Relaxed structures from a DFT study of a regular Si-Si bond near the interface of SiO2 on Si0.75Ge0.25(001) strained to Si

They can include metastable forms and reference structures, such as a clean host or a free molecule. Learned potentials proposed many of the starting structures, and made any amorphous part.

A reaction's end (Ge20H8O69Si113), relaxed in r2SCAN:
210
Lattice="10.8886 0 0 0 10.8886 0 0.5327 0.1803 30.2467" pbc="T T T"
O 2.818 8.2 0.148
O 8.331 2.712 0.243
Si 4.406 4.118 0.632
Si 1.66 7.105 0.59
Si 3.939 9.322 0.624
Si 1.285 1.285 0.708
Si 9.145 9.107 0.741
Si 7.253 1.569 0.756
Si 9.446 3.783 0.83
Si 7.455 7.381 0.752
Si 2.815 5.418 1.841
Si 5.584 8.206 1.935
Si 2.83 0.043 1.965
Si 5.686 2.773 2.047
Si 8.324 5.528 1.96
Si 0.099 8.206 1.96
Si 8.294 10.853 2.088
Si 0.05 2.614 2.173
Si 4.218 1.407 3.319
Si 1.504 4.076 3.313
Si 4.207 6.779 3.252
Si 1.473 9.557 3.336
Si 7.003 4.154 3.39
Si 9.703 6.809 3.368
Si 6.854 9.554 3.401
Si 9.616 1.281 3.512
Si 2.874 8.175 4.646
Si 2.879 2.763 4.704
Ge 5.536 5.45 4.736
Si 8.299 8.19 4.702
Si 8.314 2.759 4.772
Ge 0.142 5.414 4.753
Ge 0.127 10.824 4.834
Ge 5.51 10.914 4.782
Ge 1.522 1.399 6.144
Si 4.194 4.082 6.148
Ge 1.538 6.838 6.121
Ge 6.947 6.843 6.138
Si 4.157 9.503 6.134
Ge 6.933 1.412 6.168
Si 9.665 4.062 6.173
Si 9.613 9.479 6.182
Si 5.55 2.76 7.541
Si 2.87 5.45 7.531
Si 8.306 5.433 7.515
Si 5.546 8.196 7.522
Si 11.007 8.156 7.523
Si 2.846 10.875 7.525
Si 8.295 10.887 7.536
Si 11.018 2.728 7.552
Si 4.187 1.383 8.863
Si 9.64 1.368 8.908
Si 1.516 4.075 8.887
Si 6.951 4.085 8.892
Si 4.203 6.833 8.902
Si 9.655 6.795 8.874
Si 1.479 9.515 8.882
Si 6.921 9.537 8.887
Si 8.3 8.166 10.215
Si 2.884 2.743 10.261
Si 8.3 2.743 10.283
Ge 5.57 5.44 10.28
Ge 11.006 5.409 10.266
Si 2.849 8.2 10.271
Ge 5.529 10.912 10.26
Ge 10.995 10.857 10.291
Si 9.599 9.472 11.649
Ge 1.533 1.375 11.667
Ge 6.891 1.416 11.697
Si 4.22 4.069 11.688
Si 9.658 4.061 11.69
Ge 1.512 6.796 11.678
Ge 6.973 6.834 11.684
Si 4.171 9.568 11.673
Si 11.04 2.72 13.038
Si 10.937 8.105 13.022
Si 5.56 8.239 12.992
Si 8.223 10.826 12.984
Si 2.914 5.431 13.065
Si 8.322 5.42 13.074
Si 2.865 10.911 13.117
Si 5.536 2.782 13.159
Si 9.601 1.302 14.243
Si 1.435 9.453 14.308
Si 1.562 4.048 14.402
Si 4.278 6.882 14.367
Si 6.877 9.532 14.43
Si 6.974 4.134 14.501
Si 9.622 6.774 14.482
Si 4.183 1.42 14.557
Si 10.888 10.773 15.579
Si 8.372 2.655 15.702
Si 2.82 8.151 15.695
Ge 11.095 5.393 15.807
Ge 5.771 5.739 15.844
Si 8.265 8.222 15.805
Si 3.026 2.97 15.947
Ge 5.577 10.921 15.905
O 1.065 0.907 16.295
H 10.755 7.89 16.338
H 0.397 8.42 16.403
Si 10.074 3.618 16.988
Si 4.21 4.599 17.087
Si 1.819 6.567 17.14
Si 3.957 9.611 17.092
Si 9.413 9.766 17.12
Si 7.294 1.169 17.155
O 2.319 2.627 17.45
Si 0.809 2.011 17.453
Ge 6.934 7.185 17.504
O 3.033 5.598 17.665
O 8.359 10.913 17.664
H 3.011 10.529 17.785
H 9.641 4.003 18.342
O 5.02 3.981 18.356
O 6.805 2.02 18.459
O 1.112 7.201 18.472
O 9.977 8.993 18.468
Si 5.337 8.573 18.617
O 11.21 1.203 18.768
Si 6.323 3.417 19.117
O 7.549 4.487 19.157
O 9.59 6.433 19.198
Si 10.636 7.686 19.192
Si 8.01 6.041 19.386
O 5.933 9.867 19.459
O 4.754 7.543 19.765
Si 10.925 1.244 20.356
O 5.851 3.127 20.62
O 9.334 1.189 20.718
O 11.049 8.144 20.687
O 0.673 2.619 20.884
O 4.649 0.808 21.02
O 7.744 6.346 20.973
Si 5.639 10.424 20.958
O 0.706 10.79 20.985
O 3.26 2.993 21.235
Si 4.561 7.684 21.374
Si 4.715 2.363 21.471
O 1.586 4.984 21.629
Si 10.937 9.453 21.631
O 7.04 10.908 21.576
O 3.035 7.286 21.727
Si 8.595 0.269 21.845
Si 1.781 3.364 21.785
O 4.932 9.214 21.783
O 9.356 9.729 21.88
O 5.517 6.685 22.2
Si 7.015 6.126 22.41
Si 2.326 6.089 22.552
O 6.993 4.566 22.869
O 5.204 2.548 23.006
O 0.789 9.182 23.032
O 8.737 0.992 23.275
O 1.518 2.834 23.286
O 3.471 5.261 23.344
O 7.7 6.983 23.602
O 1.336 6.703 23.664
Si 6.206 3.519 23.836
H 1.974 3.239 24.032
Si 0.663 8.071 24.195
O 10.015 7.756 24.491
Si 8.088 1.222 24.729
O 7.204 2.578 24.687
O 5.345 4.39 24.897
Si 3.918 5.135 24.882
Si 8.578 7.23 24.939
O 7.185 10.811 25.137
O 2.751 4.212 25.539
O 1.357 8.61 25.531
O 4.031 6.59 25.562
O 8.717 5.823 25.746
O 9.317 1.443 25.755
O 7.953 8.377 25.908
O 5.435 8.841 25.942
Si 6.879 9.569 26.145
H 2.818 10.607 26.074
O 0.754 2.702 26.381
Si 4.539 7.678 26.652
Si 2.142 9.449 26.668
Si 2.03 3.58 26.84
Si 10.153 2.248 26.872
O 9.354 3.622 27.216
Si 8.965 5.2 27.222
O 3.252 8.423 27.296
O 3.109 2.631 27.575
O 5.279 4.17 27.65
O 6.923 10.2 27.643
O 1.624 4.802 27.805
O 5.401 6.851 27.758
O 1.093 9.978 27.783
O 10.176 6.045 27.922
O 5.367 1.463 27.965
O 10.35 1.209 28.107
O 7.598 5.371 28.06
Si 4.562 2.835 28.248
Si 6.015 5.461 28.328
Si 6.152 0.25 28.714
Si 0.577 5.549 28.779
Si 11.02 10.785 28.802
O 9.911 9.762 29.408
O 1.379 6.753 29.502
O 5.102 10.211 29.531
H 7.705 7.332 29.563
O 7.221 0.952 29.694
O 4.417 3.129 29.836
O 10.918 4.472 29.844
O 5.759 5.38 29.934
H 2.34 2.411 29.966
O 0.954 0.353 30.112

A reaction's end (Ge20H8O69Si113), relaxed in r2SCAN:
210
Lattice="10.8886 0 0 0 10.8886 0 0.5327 0.1803 30.2467" pbc="T T T"
O 2.832 8.225 0.138
O 8.345 2.737 0.236
Si 4.424 4.128 0.628
Si 1.673 7.129 0.577
Si 3.955 9.345 0.614
Si 1.301 1.31 0.694
Si 7.273 1.588 0.748
Si 7.471 7.405 0.748
Si 9.166 9.122 0.74
Si 9.455 3.81 0.827
Si 2.832 5.441 1.823
Si 2.852 0.075 1.949
Si 5.601 8.236 1.927
Si 5.71 2.794 2.043
Si 8.34 5.556 1.957
Si 0.121 8.23 1.956
Si 8.318 10.878 2.078
Si 0.07 2.645 2.158
Si 4.223 6.808 3.235
Si 4.238 1.435 3.31
Si 1.522 4.107 3.301
Si 1.497 9.59 3.32
Si 7.021 4.183 3.382
Si 9.723 6.838 3.363
Si 6.875 9.585 3.39
Si 9.637 1.316 3.496
Si 2.897 8.211 4.631
Si 2.901 2.799 4.689
Ge 0.166 5.449 4.745
Ge 5.556 5.486 4.718
Si 8.324 8.226 4.693
Ge 5.536 0.059 4.772
Si 8.339 2.795 4.76
Ge 0.155 10.866 4.808
Ge 1.544 1.436 6.126
Si 4.215 4.122 6.131
Ge 1.562 6.88 6.108
Ge 6.966 6.878 6.12
Si 4.181 9.537 6.121
Ge 6.959 1.451 6.155
Si 9.687 4.099 6.161
Si 9.644 9.531 6.157
Si 8.331 0.045 7.52
Si 0.155 2.767 7.534
Si 5.578 2.807 7.52
Si 2.9 5.495 7.515
Si 8.328 5.476 7.498
Si 0.149 8.218 7.498
Si 5.573 8.233 7.507
Si 2.872 10.918 7.506
Si 4.213 1.432 8.835
Si 9.67 6.869 8.832
Si 9.668 1.419 8.901
Si 1.539 4.121 8.86
Si 6.973 4.13 8.88
Si 4.234 6.873 8.894
Si 1.516 9.561 8.873
Si 6.958 9.577 8.858
Ge 5.569 0.071 10.211
Si 2.917 2.797 10.234
Ge 11.031 5.496 10.196
Si 8.317 8.209 10.208
Si 8.326 2.801 10.273
Ge 5.601 5.484 10.281
Si 2.893 8.249 10.267
Ge 11.028 10.906 10.277
Ge 1.575 1.431 11.64
Si 9.67 4.199 11.623
Ge 1.538 6.832 11.646
Si 9.629 9.517 11.628
Si 4.253 9.615 11.643
Ge 6.91 1.451 11.67
Si 4.242 4.115 11.683
Ge 6.994 6.879 11.698
Si 11.091 2.892 12.906
Si 10.971 8.143 12.989
Si 5.605 8.291 13.026
Si 8.256 10.876 12.96
Si 2.958 0.079 13.06
Si 5.564 2.819 13.141
Si 2.943 5.493 13.06
Si 8.351 5.492 13.109
Si 9.612 1.534 14.038
Si 1.533 9.492 14.195
Si 1.576 4.112 14.382
Si 4.265 6.955 14.395
Si 6.971 4.169 14.509
Si 9.677 6.855 14.519
Si 6.971 9.552 14.466
Si 4.237 1.45 14.557
Si 10.914 10.922 15.134
H 9.765 10.05 15.524
Si 8.375 2.657 15.677
Si 2.771 8.216 15.735
Ge 11.086 5.416 15.807
Si 2.995 2.969 15.923
Ge 5.717 5.738 15.862
Si 8.321 8.22 15.917
Ge 5.617 10.911 15.904
O 0.808 0.749 16.359
Si 10.057 3.618 16.963
Si 4.122 4.625 17.106
Si 4.001 9.615 17.117
Si 7.349 1.118 17.151
Si 1.722 6.628 17.153
Si 0.72 1.945 17.437
O 2.253 2.492 17.353
H 10.804 9.865 17.383
Ge 6.957 7.094 17.532
Si 9.375 9.556 17.506
O 2.941 5.644 17.682
O 8.45 10.911 17.706
H 3.115 10.566 17.847
H 9.585 3.976 18.308
O 6.757 1.984 18.404
O 4.943 3.963 18.353
O 0.901 7.296 18.408
Si 5.358 8.502 18.633
O 11.208 1.252 18.836
O 9.448 8.675 18.905
Si 6.236 3.346 19.104
O 7.476 4.387 19.203
Si 7.989 5.914 19.431
O 9.616 6.126 19.356
Si 10.489 7.5 19.364
O 5.947 9.782 19.504
O 4.715 7.477 19.755
Si 10.89 1.145 20.404
O 5.754 3.023 20.593
O 9.291 1.04 20.716
O 11.041 7.961 20.818
O 0.664 10.64 20.938
O 7.68 6.309 20.987
Si 5.622 10.32 21.005
O 4.63 0.701 21.068
O 0.593 2.474 21.076
O 3.192 2.857 21.297
Si 4.507 7.591 21.364
Si 4.666 2.26 21.5
O 1.536 4.868 21.691
O 2.98 7.178 21.696
Si 10.927 9.336 21.678
O 7.017 10.776 21.658
O 4.879 9.112 21.799
Si 8.579 0.154 21.884
Si 1.736 3.252 21.895
O 9.354 9.624 21.963
O 5.454 6.593 22.201
Si 6.961 6.069 22.421
Si 2.29 6.001 22.567
O 6.971 4.502 22.852
O 5.197 2.478 23.017
O 0.816 9.131 23.075
O 8.749 0.943 23.277
O 1.538 2.773 23.421
O 3.458 5.197 23.35
O 7.622 6.933 23.623
O 1.333 6.637 23.696
Si 6.197 3.461 23.833
H 2.001 3.227 24.134
Si 0.64 7.999 24.215
O 9.975 7.686 24.421
Si 8.112 1.196 24.731
O 7.213 2.54 24.683
O 5.344 4.34 24.894
Si 3.932 5.111 24.882
Si 8.547 7.187 24.926
O 7.216 10.787 25.151
O 4.074 6.578 25.531
O 2.762 4.219 25.571
O 1.267 8.51 25.598
O 9.346 1.443 25.747
O 8.704 5.786 25.739
O 7.963 8.345 25.909
O 5.449 8.841 25.946
H 2.768 10.522 25.967
Si 6.902 9.549 26.154
O 0.77 2.713 26.418
Si 4.555 7.666 26.634
Si 2.118 9.398 26.649
Si 10.166 2.244 26.878
Si 2.052 3.581 26.872
O 9.353 3.608 27.227
Si 8.976 5.189 27.219
O 3.255 8.396 27.269
O 3.137 2.624 27.586
O 5.309 4.17 27.649
O 5.416 6.847 27.747
O 6.952 10.185 27.651
O 1.666 4.805 27.843
O 1.129 9.986 27.788
O 10.205 6.04 27.883
O 5.405 1.467 27.951
O 10.357 1.199 28.107
O 7.624 5.381 28.076
Si 4.595 2.834 28.247
Si 6.037 5.465 28.327
Si 6.181 0.253 28.707
Si 0.594 5.571 28.773
Si 11.043 10.786 28.801
O 9.939 9.758 29.405
O 1.379 6.789 29.49
O 5.119 10.227 29.52
H 7.725 7.354 29.558
O 7.246 0.96 29.689
O 4.451 3.127 29.836
O 10.92 4.508 29.842
H 2.349 2.433 29.944
O 5.772 5.393 29.931
O 0.971 0.368 30.111

A reaction's end (Ge20H8O69Si113), relaxed in r2SCAN:
210
Lattice="10.8886 0 0 0 10.8886 0 0.5327 0.1803 30.2467" pbc="T T T"
O 2.82 8.197 0.149
O 8.333 2.709 0.244
Si 4.406 4.116 0.634
Si 1.662 7.102 0.591
Si 3.941 9.319 0.625
Si 1.286 1.28 0.707
Si 9.148 9.103 0.743
Si 7.255 1.566 0.756
Si 9.448 3.779 0.832
Si 7.458 7.378 0.754
Si 2.817 5.416 1.842
Si 5.586 8.204 1.937
Si 2.832 0.041 1.965
Si 5.688 2.771 2.048
Si 8.327 5.525 1.962
Si 0.101 8.204 1.961
Si 8.296 10.851 2.089
Si 0.053 2.609 2.174
Si 4.221 1.405 3.319
Si 1.506 4.072 3.314
Si 4.209 6.777 3.253
Si 1.476 9.555 3.338
Si 7.005 4.152 3.392
Si 9.706 6.807 3.37
Si 6.857 9.552 3.402
Si 9.618 1.278 3.513
Si 2.876 8.174 4.647
Si 2.882 2.762 4.704
Ge 5.539 5.448 4.737
Si 8.303 8.189 4.704
Si 8.317 2.757 4.774
Ge 0.145 5.413 4.755
Ge 0.13 10.822 4.835
Ge 5.514 10.912 4.782
Ge 1.525 1.397 6.144
Ge 1.542 6.836 6.124
Ge 6.95 6.842 6.139
Si 4.16 9.502 6.133
Ge 6.936 1.412 6.17
Si 4.197 4.08 6.15
Si 9.668 4.061 6.173
Si 9.615 9.479 6.184
Si 5.553 2.759 7.544
Si 2.875 5.449 7.535
Si 8.309 5.432 7.515
Si 5.549 8.196 7.521
Si 11.01 8.155 7.525
Si 2.851 10.875 7.524
Si 8.298 10.888 7.54
Si 0.132 2.728 7.552
Si 4.19 1.382 8.865
Si 9.644 1.372 8.911
Si 1.519 4.072 8.889
Si 6.955 4.086 8.894
Si 4.21 6.833 8.904
Si 9.657 6.793 8.875
Si 1.484 9.516 8.88
Si 6.921 9.538 8.889
Si 8.301 8.165 10.213
Si 2.887 2.741 10.265
Si 8.305 2.749 10.287
Ge 5.578 5.441 10.285
Ge 11.008 5.406 10.267
Si 2.855 8.202 10.27
Ge 5.529 10.912 10.265
Ge 11.003 10.863 10.288
Si 9.605 9.475 11.636
Ge 1.538 1.375 11.675
Ge 6.895 1.419 11.698
Si 4.223 4.07 11.688
Si 9.66 4.066 11.701
Ge 1.518 6.795 11.67
Ge 6.981 6.834 11.691
Si 4.169 9.57 11.678
Si 11.044 2.723 13.045
Si 10.942 8.108 13.005
Si 5.559 8.237 12.991
Si 8.235 10.826 12.975
Si 2.916 5.433 13.064
Si 8.339 5.435 13.093
Si 2.864 10.909 13.131
Si 5.54 2.786 13.158
Si 9.611 1.292 14.245
Si 1.424 9.437 14.314
Si 1.56 4.06 14.409
Si 4.271 6.887 14.369
Si 6.894 9.527 14.412
Si 6.979 4.14 14.501
Si 9.652 6.803 14.495
Si 4.189 1.423 14.559
Si 10.898 10.756 15.584
Si 8.379 2.657 15.695
Si 2.811 8.163 15.698
Ge 11.096 5.418 15.816
Ge 5.769 5.744 15.844
Si 8.273 8.219 15.799
Si 3.026 2.974 15.95
Ge 5.601 10.917 15.882
O 1.065 0.895 16.306
Si 10.076 3.626 16.98
Si 7.303 1.168 17.143
Si 4.206 4.608 17.085
Si 1.815 6.585 17.126
Si 3.98 9.624 17.07
Si 9.416 9.76 17.087
O 2.314 2.628 17.45
Si 0.805 2.013 17.45
Ge 6.938 7.189 17.501
O 8.371 10.911 17.647
O 3.028 5.615 17.653
H 3.058 10.598 17.708
H 9.636 3.996 18.337
O 6.797 2.017 18.442
O 5.012 3.988 18.357
O 1.106 7.224 18.447
O 9.992 8.973 18.409
Si 5.343 8.582 18.617
O 11.196 1.221 18.773
Si 6.314 3.41 19.111
O 7.541 4.479 19.157
O 9.59 6.425 19.189
Si 10.626 7.684 19.169
Si 8.008 6.033 19.382
O 5.925 9.88 19.463
O 4.789 7.538 19.768
H 2.612 9.086 19.842
H 2.686 9.793 20.054
Si 10.891 1.277 20.357
O 5.836 3.104 20.608
O 9.299 1.223 20.711
O 11.022 8.166 20.662
O 0.645 2.65 20.883
O 4.609 0.796 21.029
O 7.752 6.335 20.971
Si 5.625 10.431 20.964
O 0.656 10.827 21.008
O 3.24 2.993 21.231
Si 4.583 7.679 21.376
Si 4.694 2.357 21.467
O 1.584 5 21.623
Si 10.897 9.468 21.616
O 7.011 10.956 21.579
O 3.055 7.282 21.724
Si 8.572 0.291 21.836
Si 1.765 3.38 21.782
O 4.961 9.203 21.797
O 9.311 9.737 21.843
O 5.528 6.672 22.206
Si 7.026 6.113 22.409
Si 2.333 6.095 22.55
O 6.997 4.551 22.864
O 5.189 2.548 23
O 0.745 9.187 23.016
O 8.743 0.986 23.277
O 1.499 2.853 23.284
O 3.466 5.256 23.345
O 7.72 6.967 23.599
O 1.344 6.721 23.656
Si 6.2 3.51 23.829
H 1.964 3.249 24.029
Si 0.659 8.082 24.187
O 10.023 7.747 24.517
Si 8.087 1.215 24.728
O 7.193 2.564 24.68
O 5.344 4.384 24.892
Si 3.917 5.129 24.881
Si 8.581 7.22 24.945
O 7.189 10.801 25.135
O 2.75 4.207 25.539
O 1.373 8.644 25.504
O 4.032 6.584 25.561
O 9.312 1.444 25.757
O 8.715 5.812 25.752
O 7.945 8.365 25.908
O 5.43 8.839 25.943
Si 6.878 9.562 26.145
H 2.837 10.621 26.099
O 0.752 2.699 26.385
Si 4.536 7.673 26.65
Si 2.148 9.457 26.665
Si 2.03 3.577 26.841
Si 10.152 2.244 26.875
O 9.353 3.617 27.225
Si 8.963 5.195 27.228
O 3.246 8.415 27.291
O 3.108 2.629 27.578
O 6.922 10.197 27.642
O 5.278 4.168 27.65
O 1.623 4.801 27.805
O 5.399 6.848 27.758
O 1.088 9.971 27.778
O 10.175 6.042 27.927
O 5.367 1.461 27.966
O 10.349 1.202 28.107
O 7.596 5.367 28.066
Si 4.562 2.833 28.249
Si 6.013 5.459 28.329
Si 6.153 0.247 28.713
Si 0.578 5.546 28.782
Si 11.02 10.779 28.801
O 9.912 9.757 29.41
O 1.38 6.75 29.503
O 5.104 10.208 29.531
H 7.708 7.327 29.566
O 7.223 0.949 29.693
O 4.418 3.126 29.838
O 10.922 4.467 29.846
O 5.755 5.38 29.935
H 2.341 2.408 29.967
O 0.96 0.348 30.107

A reaction's end (Ge20H8O69Si113), relaxed in r2SCAN:
210
Lattice="10.8886 0 0 0 10.8886 0 0.5327 0.1803 30.2467" pbc="T T T"
O 2.817 8.2 0.149
O 8.33 2.713 0.244
Si 4.402 4.119 0.635
Si 1.659 7.106 0.592
Si 3.939 9.323 0.624
Si 1.283 1.284 0.705
Si 9.145 9.108 0.742
Si 7.251 1.57 0.757
Si 9.444 3.783 0.832
Si 7.455 7.382 0.755
Si 2.813 5.419 1.843
Si 5.583 8.207 1.937
Si 2.829 0.044 1.965
Si 5.684 2.773 2.049
Si 8.323 5.528 1.963
Si 0.098 8.207 1.962
Si 8.293 10.854 2.09
Si 0.049 2.612 2.173
Si 4.217 1.407 3.32
Si 1.503 4.075 3.315
Si 4.206 6.779 3.254
Si 1.473 9.558 3.338
Si 7.002 4.154 3.393
Si 9.703 6.81 3.371
Si 6.854 9.555 3.403
Si 9.615 1.281 3.514
Si 2.873 8.176 4.649
Si 2.878 2.764 4.706
Ge 5.536 5.451 4.739
Si 8.299 8.191 4.705
Si 8.313 2.76 4.775
Ge 0.142 5.415 4.756
Ge 0.127 10.824 4.836
Ge 5.51 10.915 4.784
Ge 1.522 1.399 6.146
Ge 1.539 6.838 6.125
Ge 6.947 6.843 6.14
Si 4.157 9.504 6.135
Ge 6.933 1.413 6.171
Si 4.193 4.082 6.152
Si 9.664 4.063 6.175
Si 9.612 9.48 6.186
Si 5.55 2.76 7.546
Si 8.305 5.433 7.517
Si 2.872 5.45 7.536
Si 5.546 8.197 7.523
Si 11.007 8.156 7.527
Si 2.847 10.877 7.527
Si 8.295 10.889 7.541
Si 11.018 2.729 7.553
Si 4.187 1.384 8.867
Si 9.64 1.373 8.913
Si 1.516 4.072 8.89
Si 6.951 4.087 8.896
Si 4.207 6.834 8.906
Si 9.654 6.794 8.878
Si 1.48 9.517 8.884
Si 6.918 9.538 8.89
Si 8.297 8.165 10.216
Si 2.884 2.742 10.267
Si 8.302 2.749 10.289
Ge 5.575 5.442 10.288
Ge 11.005 5.406 10.269
Si 2.852 8.203 10.272
Ge 5.526 10.913 10.267
Ge 10.997 10.863 10.293
Si 9.598 9.475 11.643
Ge 1.536 1.374 11.677
Ge 6.893 1.418 11.701
Si 4.22 4.071 11.691
Si 9.658 4.066 11.703
Ge 1.515 6.795 11.671
Ge 6.979 6.834 11.695
Si 4.167 9.569 11.681
Si 11.042 2.721 13.048
Si 10.938 8.106 13.006
Si 5.558 8.238 12.996
Si 8.226 10.826 12.984
Si 2.913 5.434 13.067
Si 8.337 5.434 13.095
Si 2.86 10.907 13.133
Si 5.538 2.785 13.16
Si 9.609 1.29 14.249
Si 1.421 9.433 14.314
Si 1.558 4.059 14.409
Si 4.27 6.888 14.372
Si 6.882 9.53 14.428
Si 6.978 4.137 14.503
Si 9.649 6.802 14.499
Si 4.186 1.423 14.559
Si 10.899 10.753 15.586
Si 8.377 2.653 15.7
Si 2.807 8.161 15.7
Ge 11.093 5.414 15.818
Ge 5.771 5.742 15.844
Si 8.274 8.221 15.804
Si 3.028 2.976 15.946
Ge 5.582 10.921 15.903
O 1.074 0.892 16.297
Si 10.079 3.619 16.982
Si 4.21 4.604 17.086
Si 1.817 6.578 17.123
Si 3.958 9.618 17.092
Si 9.42 9.758 17.096
Si 7.302 1.165 17.15
Si 0.812 2.007 17.444
O 2.319 2.626 17.447
Ge 6.94 7.184 17.501
O 3.03 5.609 17.652
O 8.371 10.908 17.651
H 3.028 10.543 17.797
H 9.649 3.987 18.343
O 5.02 3.983 18.356
O 1.108 7.221 18.441
O 9.996 8.973 18.42
O 6.806 2.016 18.452
Si 5.342 8.573 18.608
O 11.205 1.209 18.763
Si 6.326 3.414 19.11
O 7.553 4.483 19.146
O 9.594 6.425 19.193
Si 10.635 7.68 19.172
Si 8.012 6.036 19.382
O 5.943 9.864 19.452
O 4.754 7.545 19.756
Si 10.924 1.247 20.352
O 5.861 3.122 20.614
O 9.334 1.194 20.716
O 11.043 8.146 20.666
O 0.678 2.618 20.884
Si 5.64 10.427 20.947
O 4.647 0.808 21.001
O 7.744 6.339 20.969
O 0.702 10.788 20.976
O 3.267 2.998 21.21
Si 4.561 7.689 21.363
Si 4.717 2.361 21.457
O 1.596 4.982 21.625
Si 10.931 9.45 21.616
O 7.037 10.915 21.572
O 3.036 7.288 21.719
Si 8.594 0.27 21.838
Si 1.793 3.361 21.777
O 4.93 9.218 21.772
O 9.349 9.726 21.861
O 5.517 6.693 22.191
Si 7.011 6.125 22.406
Si 2.334 6.089 22.546
O 6.966 4.566 22.864
O 5.195 2.539 22.997
H 10.131 4.92 22.955
O 0.778 9.175 23.019
H 9.604 4.422 23.116
O 8.743 0.983 23.273
O 1.554 2.82 23.278
O 3.479 5.265 23.342
O 7.693 6.98 23.602
O 1.339 6.701 23.655
Si 6.192 3.512 23.83
H 1.99 3.241 24.026
Si 0.659 8.066 24.185
O 10.014 7.741 24.486
Si 8.087 1.22 24.723
O 7.205 2.576 24.671
O 5.332 4.37 24.902
Si 3.915 5.133 24.882
Si 8.573 7.226 24.937
O 7.182 10.813 25.135
O 2.738 4.22 25.535
O 1.354 8.611 25.52
O 4.038 6.587 25.562
O 9.313 1.448 25.752
O 8.703 5.825 25.754
O 7.955 8.382 25.901
O 5.435 8.842 25.943
Si 6.879 9.571 26.143
H 2.814 10.606 26.069
O 0.75 2.704 26.384
Si 4.539 7.678 26.652
Si 2.137 9.447 26.66
Si 2.026 3.583 26.839
Si 10.149 2.249 26.872
O 9.349 3.623 27.218
Si 8.96 5.201 27.226
O 3.247 8.421 27.289
O 3.11 2.636 27.57
O 6.922 10.203 27.641
O 5.279 4.174 27.653
O 1.622 4.803 27.808
O 5.401 6.854 27.761
O 1.086 9.974 27.775
O 10.175 6.046 27.922
O 5.365 1.466 27.967
O 10.346 1.206 28.104
O 7.597 5.371 28.071
Si 4.561 2.838 28.248
Si 6.014 5.464 28.333
Si 6.151 0.251 28.713
Si 0.574 5.551 28.781
Si 11.018 10.783 28.798
O 9.91 9.761 29.409
O 1.376 6.755 29.504
O 5.102 10.211 29.53
H 7.705 7.332 29.566
O 7.22 0.953 29.694
O 4.413 3.132 29.836
O 10.915 4.473 29.846
O 5.753 5.384 29.938
H 2.339 2.413 29.966
O 0.959 0.352 30.103
